Relaxed structures: amorphous Ge50Sn12Te38

A learned potential made each cell by melting and quenching, and DFT then relaxed it at 0 K.

A cell of the glass, with its volume free (Ge50Sn12Te38), relaxed in r2SCAN+rVV10:
100
Lattice="14.3349 0 0 0 14.3349 0 0 0 14.3349" pbc="T T T"
Te 0.502 10.945 0.108
Ge 2.54 12.58 0.052
Ge 14.149 0.524 0.471
Te 13.875 3.148 0.615
Ge 4.058 9.002 0.706
Ge 7.485 1.744 0.832
Ge 5.289 5.085 1.075
Ge 1.656 8.836 1.159
Ge 6.288 12.342 1.292
Ge 3.604 1.648 1.47
Te 12.167 13.203 1.452
Ge 1.908 14.223 1.773
Ge 5.667 0.34 1.883
Te 9.694 2.592 1.955
Te 7.167 6.679 2.096
Te 12.577 8.822 2.294
Ge 12.298 6.066 2.36
Te 9.29 10.212 2.432
Ge 3.689 3.895 2.705
Ge 5.53 8.666 2.686
Ge 10.672 0.43 3.053
Ge 6.823 10.806 3.19
Ge 0.6 8.395 3.384
Te 0.303 5.828 3.971
Te 3.694 11.343 4.031
Ge 1.894 13.245 4.051
Te 5.867 3.143 4.218
Ge 5.382 0.446 4.338
Te 12.85 1.262 4.277
Te 10.482 6.27 4.403
Te 14.087 11.815 4.435
Ge 10.898 9.065 4.564
Ge 9.212 13.465 4.643
Te 4.325 7.645 4.746
Ge 6.725 12.671 5.01
Te 1.952 2.692 5.366
Ge 1 9.703 5.457
Ge 3.16 0.311 5.685
Te 8.693 1.538 5.663
Ge 6.744 6.588 5.849
Ge 12.788 6.196 6.111
Sn 11.235 3.156 6.19
Sn 4.238 4.384 6.32
Te 8.317 8.844 6.308
Te 10.761 12.191 6.335
Te 13.047 8.87 6.58
Sn 3.535 10.1 6.75
Sn 13.138 13.917 6.817
Ge 0.16 3.474 7.337
Ge 10.258 7.167 7.569
Te 6.162 12.218 7.581
Te 8.947 4.825 7.665
Te 1.467 5.861 7.758
Sn 9.137 0.064 8.135
Te 5.362 7.153 8.175
Te 1.47 11.824 8.228
Sn 3.48 13.912 8.417
Te 5.063 2.482 8.46
Te 11.573 1.605 8.605
Sn 7.128 9.468 8.989
Te 1.296 1.726 9.06
Ge 7.503 1.844 9.475
Ge 8.096 4.205 10.097
Ge 5.948 5.438 10.076
Sn 11.328 10.164 10.128
Te 9.677 7.789 10.152
Ge 0.785 6.173 10.265
Te 14.18 8.608 10.305
Te 9.022 12.098 10.347
Ge 3.929 4.057 10.46
Te 12.909 4.566 10.484
Te 4.108 9.375 10.677
Te 13.189 12.91 10.659
Ge 4.628 13.466 10.919
Sn 1.634 10.892 11.044
Ge 0.141 2.522 11.256
Ge 6.329 0.867 11.435
Ge 10.891 13.357 11.845
Ge 5.357 11.315 11.92
Te 6.673 7.129 12.056
Ge 7.728 10.595 12.234
Ge 0.081 0.239 12.286
Te 10.321 1.477 12.306
Ge 5.119 2.8 12.263
Sn 12.221 6.954 12.298
Ge 2.087 5.73 12.424
Ge 2.576 14.027 12.352
Ge 8.299 4.974 12.577
Ge 1.453 3.434 13.089
Te 11.398 9.828 13.135
Ge 8.024 0.432 13.168
Ge 3.243 1.837 13.43
Sn 4.318 6.784 13.609
Ge 8.06 12.428 13.918
Ge 6.656 3.703 13.953
Ge 10.511 12.208 13.98
Te 10.238 5.712 14.218
Te 0.39 6.765 14.248
Ge 4.571 11.256 14.239
Sn 8.787 8.571 14.26

A cell of the glass, with its volume free (Ge50Sn12Te38), relaxed in r2SCAN+rVV10:
100
Lattice="14.2876 0 0 0 14.2876 0 0 0 14.2876" pbc="T T T"
Sn 1.713 3.573 0.116
Ge 4.709 0.493 0.235
Te 13.242 11.456 0.458
Te 6.365 6.77 0.61
Te 12.132 3.681 0.674
Te 9.314 10.091 0.694
Sn 12.053 14.124 0.826
Te 5.119 10.945 1.044
Sn 9.906 5.721 1.057
Te 7.124 14.268 1.088
Ge 4.481 8.385 1.327
Te 0.844 0.825 1.445
Sn 14.142 5.956 1.466
Ge 2.48 12.068 1.487
Te 7.985 3.389 1.823
Te 1.127 8.875 2.114
Ge 3.299 0.068 2.169
Sn 5.38 4.702 2.579
Ge 10.431 10.601 3.092
Te 9.583 13.112 3.113
Te 1.569 4.196 3.152
Te 12.108 6.916 3.4
Ge 3.302 8.596 3.607
Ge 3.845 2.058 3.808
Ge 1.774 12.693 3.845
Te 8.335 9.097 3.946
Sn 12.955 9.907 4.216
Ge 8.458 2.484 4.285
Sn 7.071 11.994 4.26
Te 13.268 12.9 4.531
Te 6.369 6.519 4.844
Te 3.748 10.92 4.78
Te 6.234 0.853 4.855
Te 12.666 2.927 5.133
Sn 10.515 0.672 5.352
Te 2.072 0.841 5.508
Ge 1.965 4.993 5.547
Ge 12.018 5.496 5.539
Ge 7.847 4.485 5.616
Ge 2.618 7.344 5.686
Te 4.334 4.126 6.13
Ge 9.752 5.89 6.337
Ge 9.316 8.332 6.263
Te 0.443 8.53 6.646
Ge 11.389 9.705 6.563
Ge 13.586 12.388 7.144
Sn 7.461 11.602 7.255
Te 10.805 12.207 7.295
Ge 5.363 1.389 7.409
Ge 13.471 6.314 7.405
Sn 2.446 12.513 7.381
Ge 2.94 2.284 7.671
Ge 13.19 2.764 7.739
Ge 7.112 3.273 7.695
Ge 0.79 4.472 7.696
Ge 3.769 7.284 7.898
Te 9.143 1.565 8.001
Ge 7.735 9 8.015
Ge 13.756 0.387 8.294
Te 5.255 13.09 8.347
Ge 6.187 7.138 8.566
Ge 9.926 5.489 8.739
Ge 10.981 3.272 8.896
Te 3.314 9.764 8.876
Ge 11.581 9.174 9.016
Ge 2.388 5.61 9.24
Ge 7.49 5.126 9.27
Ge 11.97 6.779 9.363
Te 1.78 0.119 9.51
Ge 9.254 9.435 9.989
Te 8.578 12.061 9.987
Te 4.019 3.86 10.207
Te 13.514 10.57 10.221
Te 12.29 0.034 10.498
Ge 1.432 9.139 10.622
Ge 1.245 6.695 11.125
Te 5.606 7.831 11.106
Ge 11.032 2.339 11.162
Te 7.054 1.804 11.512
Ge 13.126 6.155 11.502
Ge 7.062 4.399 11.583
Te 0.693 2.497 11.886
Ge 7.095 10.898 12.006
Ge 12.684 3.791 12.334
Ge 4.886 5.48 12.326
Te 3.91 13.638 12.296
Sn 8.228 8.339 12.386
Te 9.393 5.215 12.457
Ge 2.265 10.266 12.644
Ge 4.655 11.108 12.615
Sn 11.48 10.371 12.686
Te 10.133 13.532 12.911
Ge 13.986 0.14 12.993
Ge 9.281 1.963 13.04
Ge 2.457 6.045 13.176
Ge 1.425 12.518 13.5
Te 12.375 7.629 13.558
Ge 8.083 12.249 13.906
Te 4.521 3.086 14.167
Ge 2.467 8.313 14.191

A cell of the glass, with its volume free (Ge50Sn12Te38), relaxed in r2SCAN+rVV10:
100
Lattice="14.2259 0 0 0 14.2259 0 0 0 14.2259" pbc="T T T"
Ge 8.993 5.09 0.279
Te 3.762 12.382 0.402
Te 5.092 2.011 0.575
Ge 3.269 5.266 0.999
Te 1.566 7.457 1.035
Sn 12.366 0.598 1.318
Te 11.132 6.417 1.33
Ge 6.152 13.127 1.463
Ge 9.625 8.704 1.756
Ge 4.504 9.074 1.779
Sn 2.516 0.932 1.851
Te 11.677 10.466 1.879
Ge 9.104 2.705 2.279
Te 7.48 6.315 2.299
Ge 4.885 6.655 2.325
Te 9.71 0.042 2.546
Ge 14.218 4.633 2.454
Te 6.67 10.516 2.561
Te 2.363 10.261 2.937
Te 2.465 3.696 3.196
Te 13.744 12.996 3.534
Te 6.748 2.644 3.642
Te 12.697 2.629 3.553
Ge 6.657 14.174 3.839
Ge 0.657 1.104 4.211
Te 4.027 0.108 4.431
Ge 14.066 6.292 4.39
Sn 9.499 8.474 4.549
Ge 1.423 8.309 4.755
Te 4.13 6.88 4.871
Ge 3.428 11.797 4.912
Te 9.621 11.336 4.987
Sn 11.326 13.791 5.006
Ge 5.822 10.963 5.081
Ge 12.042 7.606 5.248
Te 13.301 9.974 5.171
Te 10.121 4.789 5.254
Sn 7.281 5.242 5.542
Ge 7.45 12.759 5.923
Sn 9.278 2.024 6.028
Sn 3.312 4.067 6.078
Ge 5.796 8.746 6.158
Te 0.46 4.638 6.381
Ge 0.72 0.321 6.673
Ge 8.063 7.764 6.788
Ge 1.787 12.284 6.786
Ge 1.861 8.512 7.18
Ge 0.327 10.386 7.448
Te 11.857 2.431 7.513
Te 7.442 3.356 7.798
Te 12.015 7.109 7.843
Ge 4.039 9.42 7.763
Ge 9.601 5.581 7.982
Te 11.451 12.377 8.021
Te 5.454 13.502 8.076
Te 2.468 1.709 8.16
Ge 13.026 0.213 8.263
Ge 3.564 11.776 8.44
Ge 8.564 9.576 8.64
Sn 0.78 6.51 8.679
Ge 13.046 10.736 9.411
Sn 7.78 12.32 9.414
Te 3.651 5.735 9.453
Ge 11.052 9.019 9.708
Ge 4.466 8.263 9.83
Sn 10.809 3.85 9.915
Te 9.249 0.62 10.016
Ge 0.918 2.177 10.251
Ge 6.866 8.611 10.308
Te 5.531 2.409 10.442
Te 13.691 4.346 10.498
Te 7.656 6.087 10.501
Ge 13.531 0.331 10.65
Ge 2.698 11.745 10.779
Ge 0.239 12.248 10.948
Ge 8.022 2.832 11.208
Te 0.675 8.326 11.347
Te 11.475 6.833 11.404
Ge 3.061 9.394 11.552
Ge 11.243 0.033 11.862
Ge 6.593 12.137 11.862
Ge 2.443 2.694 12.1
Ge 3.048 5.164 12.061
Te 10.515 10.579 12.171
Ge 4.3 13.063 12.164
Ge 4.366 1.286 12.422
Ge 6.632 9.754 12.502
Ge 9.112 6.78 12.601
Ge 0.95 6.205 12.978
Te 5.208 6.301 13.169
Te 11.058 2.31 13.273
Ge 4.53 8.901 13.509
Te 14.162 11.783 13.54
Ge 8.771 9.094 13.551
Sn 12.731 9.028 13.714
Te 8.072 13.21 13.793
Sn 8.146 2.123 13.92
Te 0.659 2.195 13.955
Ge 11.524 12.413 14.026
Ge 13.431 4.577 14.059

A cell of the glass, with its volume free (Ge50Sn12Te38), relaxed in r2SCAN+rVV10:
100
Lattice="14.3045 0 0 0 14.3045 0 0 0 14.3045" pbc="T T T"
Ge 9.928 6.662 0.263
Te 0.007 11.204 0.297
Te 5.417 2.343 0.683
Te 1.493 5.071 0.74
Ge 5.982 8.164 0.806
Te 8.896 14.029 0.789
Ge 6.969 10.572 0.921
Ge 7.576 6.238 1.049
Ge 0.251 0.77 1.141
Ge 12.588 9.056 1.194
Ge 14.055 3.237 1.629
Ge 2.401 9.378 1.822
Ge 7.257 1.199 2.3
Te 3.245 12.036 2.273
Te 11.351 6.607 2.444
Sn 13.237 12.941 2.396
Ge 4.212 7.774 2.571
Te 10.938 10.895 2.579
Ge 5.612 13.517 2.839
Ge 2.702 5.826 2.925
Sn 9.515 3.164 3.091
Ge 9.11 7.933 3.243
Te 0.092 8.842 3.239
Te 11.66 0.831 3.385
Te 7.016 11.339 3.5
Te 7.585 5.563 3.615
Sn 1.943 0.4 3.654
Ge 13.754 4.366 3.885
Ge 9.399 13.311 3.853
Ge 0.712 6.515 4.327
Ge 3.396 4.1 4.511
Sn 5.67 2.56 4.561
Ge 4.606 7.908 5.036
Te 0.207 12.674 4.989
Te 11.49 4.194 5.235
Ge 11.705 10.347 5.163
Te 4.5 14.225 5.171
Te 8.525 1.424 5.28
Te 1.111 2.86 5.361
Te 2.955 9.93 5.417
Te 9.715 8.495 5.791
Sn 12.414 0.172 6.124
Ge 3.499 5.951 6.165
Te 10.313 12.388 6.316
Ge 6.706 8.172 6.359
Sn 12.183 6.9 6.599
Ge 1.421 7.336 6.706
Sn 10.325 2.175 7.477
Te 5.327 2.687 7.498
Te 8.684 4.771 7.73
Te 1.801 14.283 7.806
Te 13.354 9.544 7.866
Te 6.262 10.293 7.895
Ge 3.637 10.358 7.872
Te 0.217 5.229 8.138
Ge 4.545 5.118 8.242
Ge 6.773 6.682 8.389
Ge 10.449 6.52 8.79
Te 8.373 0.471 8.957
Ge 2.825 12.309 9.179
Ge 2.442 4.104 9.338
Te 2.996 8.222 9.301
Ge 8.664 8.345 9.3
Sn 10.97 10.401 9.45
Te 12.153 13.223 9.418
Sn 5.442 13.073 9.646
Ge 2.404 1.562 9.799
Sn 7.115 2.957 9.871
Ge 0.48 8.851 10.037
Te 12.096 2.986 10.066
Ge 14.074 6.389 10.577
Ge 1.142 11.26 10.671
Ge 11.639 5.532 10.753
Sn 10.205 0.251 11.24
Te 4.707 1.154 11.155
Ge 13.805 12.941 11.419
Ge 1.501 4.775 11.514
Ge 0.874 0.747 11.649
Te 8.606 12.002 11.628
Te 5.221 10.867 11.71
Ge 14.083 2.985 11.81
Te 7.977 7.565 11.758
Te 12.022 9.331 12.037
Te 5.095 5.26 12.252
Ge 2.647 10.925 12.585
Ge 5.085 7.979 12.733
Te 8.899 3.143 12.817
Ge 7.251 14.082 12.919
Ge 10.825 4.904 13.07
Ge 12.173 11.973 13.139
Sn 3.084 3.317 13.305
Ge 9.679 8.836 13.342
Te 2.306 8.461 13.54
Ge 2.111 0.717 13.813
Ge 12.695 3.396 13.855
Ge 5.705 12.351 13.879
Te 12.137 0.834 14.047
Ge 6.838 4.304 13.977
Ge 3.274 12.826 14.079
Ge 9.272 11.181 14.217

A cell of the glass, with its volume free (Ge50Sn12Te38), relaxed in r2SCAN+rVV10:
100
Lattice="14.3837 0 0 0 14.3837 0 0 0 14.3837" pbc="T T T"
Te 6.576 5.13 0.037
Sn 5.373 8.588 0.117
Sn 2.437 5.637 0.243
Te 9.399 9.97 0.363
Ge 12.022 10.551 0.527
Te 4.338 11.278 0.979
Te 13.775 2.543 1.458
Te 1.492 13.705 1.705
Ge 10.439 14.267 1.814
Ge 12.545 6.345 1.963
Te 1.031 9.15 2.025
Ge 11.184 2.167 2.062
Sn 5.523 2.289 2.072
Te 8.484 2.602 2.129
Ge 12.796 8.772 2.122
Te 2.788 3.138 2.19
Te 4.198 6.767 2.192
Ge 11.894 12.377 2.17
Te 9.977 6.234 2.655
Ge 3.355 12.469 3.117
Te 7.214 12.825 3.074
Ge 14.042 12.773 3.266
Ge 5.017 14.275 3.378
Sn 8.918 9.064 3.584
Ge 8.973 0.427 3.795
Ge 13.877 3.17 4.048
Ge 13.581 5.564 4.06
Ge 0.524 10.664 4.176
Ge 3.528 4.782 4.418
Te 10.857 11.402 4.43
Ge 11.483 2.542 4.535
Ge 12.742 9.524 4.532
Ge 1.431 1.638 4.594
Te 1.211 7.019 4.813
Ge 3.648 8.747 4.824
Te 6.28 4.314 4.892
Ge 10.05 4.744 5.077
Ge 2.729 11.142 5.172
Te 6.3 8.595 5.3
Te 13.837 14.13 5.497
Ge 12.099 5.76 5.943
Sn 6.07 11.832 5.912
Te 4.569 0.121 5.985
Sn 7.229 1.666 6.219
Ge 12.082 8.143 6.495
Te 2.539 3.092 6.66
Te 9.521 8.718 6.652
Ge 6.12 6.234 6.793
Ge 8.676 6.158 6.76
Ge 11.896 1.973 6.946
Sn 1.927 12.893 7.144
Ge 1.105 7.052 7.43
Te 8.327 12.866 7.492
Te 9.53 2.92 7.607
Ge 12.921 4.173 7.623
Te 3.374 8.281 7.554
Ge 0.905 4.661 7.994
Sn 11.701 11.821 8.184
Te 4.383 11.617 8.338
Ge 13.646 8.453 8.39
Ge 12.161 0.162 8.68
Te 0.111 10.886 8.923
Ge 6.957 2.35 9.008
Ge 9.385 5.557 9.111
Te 0.293 0.639 9.42
Ge 11.757 4.904 9.637
Te 4.373 1.592 9.803
Ge 7.499 13.054 9.983
Ge 12.395 7.24 10.216
Ge 5.01 13.358 10.188
Ge 7.472 4.422 10.332
Te 9.835 8.039 10.26
Ge 10.734 1.026 10.517
Te 5.177 5.746 10.454
Ge 8.243 0.896 10.557
Te 1.269 4.77 10.571
Sn 3.888 9.761 10.648
Te 10.817 11.358 11.108
Ge 0.004 2.547 11.204
Ge 11.88 3.078 11.291
Te 6.796 9.187 11.278
Ge 8.093 11.405 11.684
Te 3.116 12.461 11.762
Ge 4.046 2.399 12.338
Ge 11.041 13.745 12.315
Ge 8.058 3.781 12.729
Te 12.864 7.832 12.734
Ge 4.476 4.832 12.836
Ge 13.511 11.043 12.81
Ge 7.922 1.311 12.994
Te 2.771 8.316 13.137
Te 1.626 1.866 13.202
Sn 9.932 7.287 13.159
Te 13.417 13.705 13.291
Te 10.677 4.067 13.427
Te 5.465 0.681 13.856
Sn 13.671 5.105 14.13
Ge 7.654 12.013 14.113
Ge 9.31 13.899 14.059
Sn 1.671 11 14.234

A cell of the glass, with its volume free (Ge50Sn12Te38), relaxed in r2SCAN+rVV10:
100
Lattice="14.2708 0 0 0 14.2708 0 0 0 14.2708" pbc="T T T"
Te 13.976 5.893 0.171
Sn 6.497 13.162 0.337
Ge 1.167 13.439 0.361
Sn 10.145 0.283 0.986
Ge 11.64 6.128 1.746
Te 3.24 3.479 1.849
Te 1.528 10.658 1.792
Te 8.814 10.939 1.78
Te 12.487 13.044 1.8
Te 6.684 1.758 1.996
Te 11.172 2.853 2.079
Te 12.28 8.878 2.058
Ge 6.912 9.066 2.209
Te 8.606 6.896 2.383
Te 4.047 7.609 2.365
Sn 13.806 1.531 2.598
Sn 5.894 5.245 2.56
Sn 4.048 11.78 2.817
Ge 0.472 8.491 2.971
Ge 0.822 4.126 3.194
Ge 1.916 6.451 3.491
Ge 4.518 1.909 3.561
Te 2.789 14.237 3.867
Sn 10.298 10.819 4.146
Te 12.73 5.619 4.27
Te 9.042 0.302 4.454
Ge 11.684 13.142 4.479
Ge 10.528 2.434 4.629
Ge 6.408 9.23 4.768
Ge 9.1 6.755 4.937
Ge 4.187 10.298 5.132
Te 14.264 11.983 5.117
Ge 0.267 9.358 5.195
Ge 10.5 4.808 5.455
Ge 4.061 3.401 5.569
Ge 1.545 3.457 5.561
Ge 10.541 8.697 5.806
Te 7.875 11.238 5.818
Ge 2.668 6.689 5.85
Te 12.668 1.666 6.003
Ge 6.942 7.154 6.034
Sn 6.524 0.838 6.195
Ge 4.934 5.683 6.173
Ge 2.41 9.044 6.297
Ge 12.847 8.435 6.705
Te 4.554 12.22 6.913
Te 7.805 3.287 7.113
Ge 1.458 1.435 7.207
Ge 1.283 5.215 7.33
Ge 9.092 9.653 7.561
Ge 13.502 12.194 7.631
Ge 13.315 6.211 7.688
Te 11.04 13.094 7.653
Te 3.995 1.987 7.841
Ge 11.283 4.853 7.781
Ge 7.796 7.725 8.271
Ge 11.834 2.517 8.439
Ge 13.586 9.906 8.533
Ge 4.902 5.546 8.643
Ge 1.773 9.551 8.615
Ge 0.952 13.633 8.603
Ge 2.646 11.85 8.696
Te 7.409 14.072 8.849
Ge 9.663 6.273 9.019
Ge 6.388 11.516 8.973
Ge 10.227 11.097 9.174
Te 0.107 2.753 9.271
Ge 6.484 3.723 9.35
Ge 2.605 5.531 9.458
Te 5.523 7.91 9.744
Ge 2.856 7.925 10.138
Sn 9.787 2.037 10.4
Te 13.511 6.6 10.425
Ge 12.021 9.951 10.363
Ge 6.004 1.412 10.518
Ge 11.059 7.663 10.593
Te 4.301 12.108 10.735
Te 8.356 4.859 10.844
Ge 0.615 0.361 10.879
Ge 3.57 0.542 11.095
Te 12.045 14.121 11.111
Te 8.814 11.723 11.33
Te 2.829 4.006 11.576
Ge 8.056 9.147 11.669
Ge 13.977 4.297 12.069
Te 0.701 12.018 12.337
Te 11.24 3.599 12.459
Te 2.054 8.265 12.598
Te 7.548 1.226 12.709
Sn 11.993 11.497 12.651
Te 10.206 7.696 13.08
Ge 11.974 1.232 13.381
Sn 13.087 8.566 13.49
Te 6.325 10.1 13.487
Sn 3.341 10.761 13.471
Te 3.785 0.042 13.755
Te 6.255 5.515 13.948
Te 0.278 1.743 13.993
Ge 5.412 2.749 14.03
Sn 3.323 5.897 14.018
